Relaxed structures: Ba2CuS3

In Ba2CuS3, every Cu atom was replaced by Mg, Mn or Zn. Each began in the structure of Ba2CuS3, and the atoms and the lattice relaxed within its symmetry.

Ba2MnS3 (P-6), held on the lattice of Ba2CuS3, spin-polarized, relaxed in PBE (VASP):
{"group": "P-6", "cell": {"a": 7.251, "c": 4.686}, "sites": [["Ba", "1c", "1/3", "2/3", 0], ["Ba", "1f", "2/3", "1/3", 0.5], ["Mn", "1b", 0, 0, 0.5], ["S", "3k", 0.0789, 0.3463, 0.5]]}
